Relaxed structures from a DFT study of these cases:
- Fe (Im-3m)
- pseudomorphic Fe on Ir(110)

They can include metastable forms and reference structures, such as a clean host or a free molecule. Learned potentials proposed many of the starting structures, and made any amorphous part.

Whole layers (FeIr11, net moment 4.2 μB), relaxed in r2SCAN+rVV10 with the first 3 atoms held:
12
Lattice="2.7111 0 0 0 3.834 0 0 0 35.6" pbc="T T F"
Ir 0 0 2
Ir 1.355 1.917 3.355
Ir 0 0 4.711
Ir 1.355 1.917 6.075
Ir 0 0 7.399
Ir 1.355 1.917 8.764
Ir 0 0 10.12
Ir 1.355 1.917 11.466
Ir 0 0 12.831
Ir 1.355 1.917 14.178
Ir 0 0 15.618
Fe 1.355 1.917 16.677

Whole layers (FeIr11, net moment 3.2 μB), relaxed in PBEsol with the first 3 atoms held:
12
Lattice="2.7085 0 0 0 3.8304 0 0 0 35.5665" pbc="T T F"
Ir 0 0 1.998
Ir 1.354 1.915 3.352
Ir 0 0 4.707
Ir 1.354 1.915 6.064
Ir 0 0 7.389
Ir 1.354 1.915 8.754
Ir 0 0 10.109
Ir 1.354 1.915 11.455
Ir 0 0 12.819
Ir 1.354 1.915 14.16
Ir 0 0 15.587
Fe 1.354 1.915 16.639

Whole layers (FeIr11, net moment 3.3 μB), relaxed in rev-vdW-DF2 with the first 3 atoms held:
12
Lattice="2.7288 0 0 0 3.8591 0 0 0 35.8332" pbc="T T F"
Ir 0 0 2.013
Ir 1.364 1.93 3.377
Ir 0 0 4.742
Ir 1.364 1.93 6.112
Ir 0 0 7.445
Ir 1.364 1.93 8.82
Ir 0 0 10.184
Ir 1.364 1.93 11.541
Ir 0 0 12.914
Ir 1.364 1.93 14.267
Ir 0 0 15.707
Fe 1.364 1.93 16.77

Whole layers (FeIr11, net moment 3.4 μB), relaxed in RPBE with the first 3 atoms held:
12
Lattice="2.7481 0 0 0 3.8864 0 0 0 36.0866" pbc="T T F"
Ir 0 0 2.027
Ir 1.374 1.943 3.401
Ir 0 0 4.775
Ir 1.374 1.943 6.157
Ir 0 0 7.497
Ir 1.374 1.943 8.882
Ir 0 0 10.256
Ir 1.374 1.943 11.622
Ir 0 0 13.004
Ir 1.374 1.943 14.368
Ir 0 0 15.819
Fe 1.374 1.943 16.9

Whole layers (Fe2Ir11, net moment 5.7 μB), relaxed in PBEsol with the first 3 atoms held:
13
Lattice="2.7085 0 0 0 3.8304 0 0 0 35.5665" pbc="T T F"
Ir 0 0 1.998
Ir 1.354 1.915 3.352
Ir 0 0 4.707
Ir 1.356 1.915 6.067
Ir 0.003 0 7.384
Ir 1.358 1.915 8.757
Ir 0.004 0 10.109
Ir 1.359 1.915 11.448
Ir 0.005 0 12.823
Ir 1.36 1.915 14.188
Ir 0.007 0 15.536
Fe 1.359 1.915 16.812
Fe 2.707 0 17.918

Whole layers (Fe2Ir11, net moment 5.8 μB), relaxed in rev-vdW-DF2 with the first 3 atoms held:
13
Lattice="2.7288 0 0 0 3.8591 0 0 0 35.8332" pbc="T T F"
Ir 0 0 2.013
Ir 1.364 1.93 3.377
Ir 0 0 4.742
Ir 1.365 1.93 6.115
Ir 0.001 0 7.44
Ir 1.365 1.93 8.823
Ir 0.001 0 10.184
Ir 1.366 1.93 11.533
Ir 0.002 0 12.921
Ir 1.366 1.93 14.294
Ir 0.002 0 15.657
Fe 1.366 1.93 16.943
Fe 0.002 0 18.062

Whole layers (Fe2Ir11, net moment 6 μB), relaxed in RPBE with the first 3 atoms held:
13
Lattice="2.7481 0 0 0 3.8864 0 0 0 36.0866" pbc="T T F"
Ir 0 0 2.027
Ir 1.374 1.943 3.401
Ir 0 0 4.775
Ir 1.373 1.943 6.16
Ir 2.747 0 7.491
Ir 1.372 1.943 8.885
Ir 2.745 0 10.256
Ir 1.371 1.943 11.612
Ir 2.744 0 13.011
Ir 1.369 1.943 14.395
Ir 2.744 0 15.769
Fe 1.369 1.943 17.073
Fe 2.74 0 18.218

Whole layers (Fe2Ir11, net moment 6.8 μB), relaxed in r2SCAN+rVV10 with the first 3 atoms held:
13
Lattice="2.7111 0 0 0 3.834 0 0 0 35.6" pbc="T T F"
Ir 0 0 2
Ir 1.355 1.917 3.355
Ir 0 0 4.711
Ir 1.357 1.917 6.078
Ir 0.002 0 7.392
Ir 1.358 1.917 8.768
Ir 0.001 0 10.119
Ir 1.356 1.917 11.459
Ir 2.71 0 12.837
Ir 1.353 1.917 14.203
Ir 2.709 0 15.561
Fe 1.353 1.917 16.865
Fe 2.704 0 17.987

Whole layers (Fe2Ir11, net moment 6.6 μB), relaxed in r2SCAN+rVV10 with the first 3 atoms held:
13
Lattice="2.7111 0 0 0 3.834 0 0 0 35.6" pbc="T T F"
Ir 0 0 2
Ir 1.355 1.917 3.355
Ir 0 0 4.711
Ir 1.355 1.917 6.079
Ir 0 0 7.392
Ir 1.355 1.917 8.768
Ir 0 0 10.126
Ir 1.355 1.917 11.452
Ir 0 0 12.85
Ir 1.355 1.917 14.18
Ir 0 0 15.592
Fe 1.355 1.917 16.712
Fe 1.355 0 18.032

Whole layers (Fe2Ir11, net moment 5.9 μB), relaxed in r2SCAN+rVV10 with the first 3 atoms held:
13
Lattice="2.7111 0 0 0 3.834 0 0 0 35.6" pbc="T T F"
Ir 0 0 2
Ir 1.355 1.917 3.355
Ir 0 0 4.711
Ir 1.355 1.917 6.077
Ir 0 0 7.388
Ir 1.355 1.917 8.775
Ir 0 0 10.111
Ir 1.355 1.917 11.465
Ir 0 0 12.841
Ir 1.355 1.917 14.199
Ir 0 0 15.497
Fe 0 1.917 17.025
Fe 1.355 0 17.777

Whole layers (Fe2Ir11, net moment 5.7 μB), relaxed in r2SCAN+rVV10 with the first 3 atoms held:
13
Lattice="2.7111 0 0 0 3.834 0 0 0 35.6" pbc="T T F"
Ir 0 0 2
Ir 1.355 1.917 3.355
Ir 0 0 4.711
Ir 1.355 1.917 6.076
Ir 0 0 7.394
Ir 1.355 1.917 8.772
Ir 0 0 10.114
Ir 1.355 1.917 11.47
Ir 0 0 12.826
Ir 1.355 1.917 14.212
Ir 0 0 15.492
Fe 0 1.917 16.943
Fe 0 0 18.279

Whole layers (Fe3Ir11, net moment 7.9 μB), relaxed in PBEsol with the first 3 atoms held:
14
Lattice="2.7085 0 0 0 3.8304 0 0 0 35.5665" pbc="T T F"
Ir 0 0 1.998
Ir 1.354 1.915 3.352
Ir 0 0 4.707
Ir 1.354 1.915 6.066
Ir 2.708 0 7.388
Ir 1.355 1.915 8.755
Ir 0.001 0 10.11
Ir 1.353 1.915 11.454
Ir 0.007 0 12.822
Ir 1.357 1.915 14.181
Ir 2.694 0 15.55
Fe 1.415 1.915 16.751
Fe 0.433 0 18.006
Fe 1.995 1.915 18.97

Whole layers (Fe3Ir11, net moment 8.1 μB), relaxed in rev-vdW-DF2 with the first 3 atoms held:
14
Lattice="2.7288 0 0 0 3.8591 0 0 0 35.8332" pbc="T T F"
Ir 0 0 2.013
Ir 1.364 1.93 3.377
Ir 0 0 4.742
Ir 1.364 1.93 6.113
Ir 2.728 0 7.443
Ir 1.365 1.93 8.82
Ir 0.001 0 10.185
Ir 1.363 1.93 11.538
Ir 0.006 0 12.917
Ir 1.367 1.93 14.286
Ir 2.715 0 15.668
Fe 1.427 1.93 16.879
Fe 0.426 0 18.149
Fe 1.995 1.93 19.129

Whole layers (Fe3Ir11, net moment 8.5 μB), relaxed in RPBE with the first 3 atoms held:
14
Lattice="2.7481 0 0 0 3.8864 0 0 0 36.0866" pbc="T T F"
Ir 0 0 2.027
Ir 1.374 1.943 3.401
Ir 0 0 4.775
Ir 1.373 1.943 6.157
Ir 2.747 0 7.495
Ir 1.373 1.943 8.883
Ir 2.747 0 10.256
Ir 1.37 1.943 11.618
Ir 0.002 0 13.007
Ir 1.374 1.943 14.386
Ir 2.728 0 15.776
Fe 1.448 1.943 17.017
Fe 0.418 0 18.31
Fe 1.98 1.943 19.345

Whole layers (Fe3Ir11, net moment 9.6 μB), relaxed in r2SCAN+rVV10 with the first 3 atoms held:
14
Lattice="2.7111 0 0 0 3.834 0 0 0 35.6" pbc="T T F"
Ir 0 0 2
Ir 1.355 1.917 3.355
Ir 0 0 4.711
Ir 1.356 1.917 6.075
Ir 2.711 0 7.396
Ir 1.356 1.917 8.767
Ir 0.001 0 10.118
Ir 1.355 1.917 11.463
Ir 0.004 0 12.835
Ir 1.361 1.917 14.19
Ir 2.692 0 15.568
Fe 1.498 1.917 16.8
Fe 0.511 0 18.062
Fe 2.042 1.917 19.11

Whole layers (Fe3Ir11, net moment 9.6 μB), relaxed in r2SCAN+rVV10 with the first 3 atoms held:
14
Lattice="2.7111 0 0 0 3.834 0 0 0 35.6" pbc="T T F"
Ir 0 0 2
Ir 1.355 1.917 3.355
Ir 0 0 4.711
Ir 1.355 1.917 6.076
Ir 0 0 7.395
Ir 1.355 1.917 8.767
Ir 0 0 10.119
Ir 1.355 1.917 11.456
Ir 0 0 12.844
Ir 1.355 1.917 14.167
Ir 0 0 15.605
Fe 1.355 1.917 16.717
Fe 1.355 0 18.057
Fe 1.355 1.917 19.368

Whole layers (Fe3Ir11, net moment 9.3 μB), relaxed in r2SCAN+rVV10 with the first 3 atoms held:
14
Lattice="2.7111 0 0 0 3.834 0 0 0 35.6" pbc="T T F"
Ir 0 0 2
Ir 1.355 1.917 3.355
Ir 0 0 4.711
Ir 1.355 1.917 6.076
Ir 0 0 7.389
Ir 1.355 1.917 8.775
Ir 0 0 10.109
Ir 1.355 1.917 11.469
Ir 0 0 12.833
Ir 1.355 1.917 14.203
Ir 0 0 15.49
Fe 0 1.917 17.013
Fe 1.355 0 17.81
Fe 1.355 1.917 19.194

Whole layers (Fe3Ir11, net moment 9.6 μB), relaxed in r2SCAN+rVV10 with the first 3 atoms held:
14
Lattice="2.7111 0 0 0 3.834 0 0 0 35.6" pbc="T T F"
Ir 0 0 2
Ir 1.355 1.917 3.355
Ir 0 0 4.711
Ir 1.355 1.917 6.075
Ir 0 0 7.396
Ir 1.354 1.917 8.767
Ir 2.71 0 10.118
Ir 1.356 1.917 11.463
Ir 2.706 0 12.835
Ir 1.349 1.917 14.19
Ir 0.018 0 15.568
Fe 1.211 1.917 16.799
Fe 2.194 0 18.062
Fe 0.665 1.917 19.108

Whole layers (Fe3Ir11, net moment 8.4 μB), relaxed in r2SCAN+rVV10 with the first 3 atoms held:
14
Lattice="2.7111 0 0 0 3.834 0 0 0 35.6" pbc="T T F"
Ir 0 0 2
Ir 1.355 1.917 3.355
Ir 0 0 4.711
Ir 1.355 1.917 6.075
Ir 0 0 7.394
Ir 1.355 1.917 8.773
Ir 0 0 10.11
Ir 1.355 1.917 11.471
Ir 0 0 12.821
Ir 1.355 1.917 14.212
Ir 0 0 15.486
Fe 0 1.917 16.945
Fe 0 0 18.346
Fe 1.355 1.917 19.112

Whole layers (Fe3Ir11, net moment 8.7 μB), relaxed in r2SCAN+rVV10 with the first 3 atoms held:
14
Lattice="2.7111 0 0 0 3.834 0 0 0 35.6" pbc="T T F"
Ir 0 0 2
Ir 1.355 1.917 3.355
Ir 0 0 4.711
Ir 1.355 1.917 6.075
Ir 0 0 7.393
Ir 1.355 1.917 8.773
Ir 0 0 10.108
Ir 1.355 1.917 11.47
Ir 0 0 12.823
Ir 1.355 1.917 14.213
Ir 0 0 15.495
Fe 0 1.917 16.939
Fe 0 0 18.278
Fe 0 1.917 19.593

Whole layers (FeIr11, net moment 4.4 μB), relaxed in r2SCAN+rVV10 with the first 3 atoms held:
12
Lattice="2.7111 0 0 0 3.834 0 0 0 35.6" pbc="T T F"
Ir 0 0 2
Ir 1.355 1.917 3.355
Ir 0 0 4.711
Ir 1.355 1.917 6.067
Ir 0 0 7.404
Ir 1.355 1.917 8.754
Ir 0 0 10.111
Ir 1.355 1.917 11.495
Ir 0 0 12.848
Ir 1.355 1.917 14.176
Fe 0 0 15.591
Ir 1.355 1.917 16.716

Whole layers (FeIr11, net moment 3 μB), relaxed in PBEsol with the first 3 atoms held:
12
Lattice="2.7085 0 0 0 3.8304 0 0 0 35.5665" pbc="T T F"
Ir 0 0 1.998
Ir 1.354 1.915 3.352
Ir 0 0 4.707
Ir 1.354 1.915 6.058
Ir 0 0 7.393
Ir 1.354 1.915 8.744
Ir 0 0 10.103
Ir 1.354 1.915 11.476
Ir 0 0 12.833
Ir 1.354 1.915 14.158
Fe 0 0 15.528
Ir 1.354 1.915 16.655

Whole layers (FeIr11, net moment 3.1 μB), relaxed in rev-vdW-DF2 with the first 3 atoms held:
12
Lattice="2.7288 0 0 0 3.8591 0 0 0 35.8332" pbc="T T F"
Ir 0 0 2.013
Ir 1.364 1.93 3.377
Ir 0 0 4.742
Ir 1.364 1.93 6.105
Ir 0 0 7.449
Ir 1.364 1.93 8.81
Ir 0 0 10.178
Ir 1.364 1.93 11.564
Ir 0 0 12.93
Ir 1.364 1.93 14.265
Fe 0 0 15.648
Ir 1.364 1.93 16.789

Whole layers (FeIr11, net moment 3.4 μB), relaxed in RPBE with the first 3 atoms held:
12
Lattice="2.7481 0 0 0 3.8864 0 0 0 36.0866" pbc="T T F"
Ir 0 0 2.027
Ir 1.374 1.943 3.401
Ir 0 0 4.775
Ir 1.374 1.943 6.149
Ir 0 0 7.502
Ir 1.375 1.943 8.873
Ir 0.001 0 10.248
Ir 1.375 1.943 11.648
Ir 0.001 0 13.02
Ir 1.375 1.943 14.366
Fe 0 0 15.778
Ir 1.374 1.943 16.925
